Relaxed structures: P63/mmc Tb(0001) on Fm-3m HfN(100)

7 cells of Tb(0001) on 8 of HfN(100), with [1-100] along [011]; the film is strained by +1.4% and +0.3% in the plane and −0.6% along its normal. The learned potential PET-MAD placed the film on the substrate, for up to three pairs of terminations. DFT then relaxed up to 6 Å on each side of the interface, with the rest of the substrate held and the rest of the film rigid, and the same atoms of each slab alone.

The interface (Hf48N48Tb35), relaxed in r2SCAN+rVV10:
131
Lattice="-6.3839 0 0 -3.192 -12.7679 0 0 0 38.4" pbc="T T F"
N -6.377 -9.576 6.539
N -3.185 -9.576 6.539
N -6.377 -6.384 6.539
N -3.185 -6.384 6.539
N -6.377 -3.192 6.539
N -3.185 -3.192 6.539
N -6.377 0 6.539
N -3.185 0 6.539
Hf -7.975 -11.172 6.74
Hf -4.783 -11.172 6.74
Hf -7.975 -7.98 6.74
Hf -4.783 -7.98 6.74
Hf -4.783 -4.788 6.74
Hf -1.591 -4.788 6.74
Hf -4.783 -1.596 6.74
Hf -1.591 -1.596 6.74
N -7.976 -11.172 8.878
N -4.784 -11.172 8.878
Hf -6.382 -9.577 8.9
Hf -3.19 -9.577 8.9
N -7.976 -7.98 8.878
N -4.784 -7.98 8.878
Hf -6.382 -6.385 8.9
Hf -3.19 -6.385 8.9
N -4.784 -4.788 8.878
N -1.592 -4.788 8.878
Hf -6.382 -3.193 8.9
Hf -3.19 -3.193 8.9
N -4.784 -1.597 8.878
N -1.592 -1.597 8.878
Hf -6.382 -0.001 8.9
Hf -3.19 -0.001 8.9
Hf -7.98 -11.172 11.152
Hf -4.788 -11.172 11.152
N -6.384 -9.576 11.152
N -3.192 -9.576 11.152
Hf -7.98 -7.98 11.152
Hf -4.788 -7.98 11.152
N -6.384 -6.384 11.152
N -3.192 -6.384 11.152
Hf -4.788 -4.788 11.152
Hf -1.596 -4.788 11.152
N -6.384 -3.192 11.152
N -3.192 -3.192 11.152
Hf -4.788 -1.596 11.152
Hf -1.596 -1.596 11.152
N -3.192 0 11.152
N 0 0 11.152
N -7.982 -11.172 13.382
N -4.789 -11.172 13.362
Hf -6.387 -9.573 13.425
Hf -3.191 -9.572 13.424
N -7.981 -7.978 13.393
N -4.788 -7.975 13.392
Hf -6.385 -6.381 13.42
Hf -3.193 -6.379 13.418
N -4.789 -4.787 13.407
N -1.596 -4.79 13.407
Hf -6.385 -3.198 13.418
Hf -3.193 -3.195 13.42
N -4.789 -1.599 13.394
N -1.596 -1.602 13.392
Hf -6.383 -0.006 13.424
Hf -3.194 -0.003 13.424
Hf -4.788 -11.172 15.616
Hf -7.98 -11.172 15.662
N -6.389 -9.572 15.708
N -3.189 -9.572 15.696
Hf -7.978 -7.966 15.669
Hf -4.791 -7.98 15.686
N -6.385 -6.383 15.72
N -3.192 -6.382 15.718
Hf -4.789 -4.789 15.7
Hf -1.597 -4.787 15.7
N -6.383 -3.194 15.718
N -3.193 -3.195 15.721
Hf -4.786 -1.61 15.67
Hf -1.6 -1.598 15.686
N -6.382 -0.004 15.696
N -3.196 -0.005 15.708
Hf -9.572 -12.76 17.892
Hf -6.389 -12.741 17.918
N -4.788 -11.172 17.868
Hf -6.39 -9.601 17.916
Hf -3.188 -9.587 17.891
N -7.977 -7.971 17.9
N -4.787 -8.039 17.916
N -4.788 -4.82 17.918
N -1.596 -4.758 17.918
N -4.786 -1.606 17.9
N -1.595 -1.537 17.916
N -7.987 -11.172 17.959
Hf -6.378 -6.398 17.974
Hf -3.195 -6.394 17.971
Hf -6.388 -3.184 17.973
Hf -3.185 -3.179 17.973
Tb -8.162 -11.172 20.5
Tb -4.752 -8.45 20.494
Tb -7.961 -7.848 20.46
Tb -4.793 -5.022 20.469
Tb -1.601 -4.56 20.47
Tb -4.767 -1.731 20.46
Tb -1.56 -1.134 20.493
Tb -5.945 -11.177 23.219
Tb -2.787 -9.362 23.514
Tb -6.1 -7.402 23.508
Tb -2.926 -5.829 23.475
Tb -6.116 -3.754 23.476
Tb -2.911 -2.182 23.51
Tb -5.982 -0.222 23.511
Tb -8.145 -11.174 26.25
Tb -4.953 -9.35 26.25
Tb -8.145 -7.526 26.25
Tb -4.953 -5.702 26.25
Tb -1.761 -3.878 26.25
Tb -4.953 -2.054 26.25
Tb -1.761 -0.23 26.25
Tb -6.025 -11.176 29.091
Tb -2.833 -9.352 29.091
Tb -6.025 -7.528 29.091
Tb -2.833 -5.704 29.091
Tb -6.025 -3.88 29.091
Tb -2.833 -2.057 29.091
Tb -6.025 -0.233 29.091
Tb -8.141 -11.186 31.809
Tb -4.949 -9.363 31.809
Tb -8.141 -7.538 31.809
Tb -4.949 -5.715 31.809
Tb -1.757 -3.891 31.809
Tb -4.949 -2.067 31.809
Tb -1.757 -0.243 31.809

The strained slab of P63/mmc Tb(0001) alone (Tb35), relaxed in r2SCAN+rVV10:
35
Lattice="-6.3839 0 0 -3.192 -12.7679 0 0 0 25.6" pbc="T T F"
Tb -8.173 -11.202 7.242
Tb -4.98 -9.377 7.238
Tb -8.176 -7.551 7.239
Tb -4.984 -5.728 7.241
Tb -1.791 -3.901 7.238
Tb -4.985 -2.074 7.241
Tb -1.788 -0.257 7.241
Tb -6.054 -11.189 9.962
Tb -2.866 -9.364 9.962
Tb -6.056 -7.543 9.962
Tb -2.865 -5.718 9.963
Tb -6.057 -3.893 9.962
Tb -2.863 -2.069 9.961
Tb -6.058 -0.244 9.966
Tb -8.177 -11.185 12.803
Tb -4.985 -9.361 12.803
Tb -8.177 -7.537 12.803
Tb -4.985 -5.713 12.803
Tb -1.793 -3.889 12.803
Tb -4.985 -2.065 12.803
Tb -1.793 -0.241 12.803
Tb -6.056 -11.188 15.644
Tb -2.864 -9.364 15.644
Tb -6.056 -7.54 15.644
Tb -2.864 -5.716 15.644
Tb -6.056 -3.892 15.644
Tb -2.864 -2.068 15.644
Tb -6.056 -0.244 15.644
Tb -8.172 -11.198 18.362
Tb -4.98 -9.374 18.362
Tb -8.172 -7.55 18.362
Tb -4.98 -5.726 18.362
Tb -1.788 -3.902 18.362
Tb -4.98 -2.078 18.362
Tb -1.788 -0.254 18.362
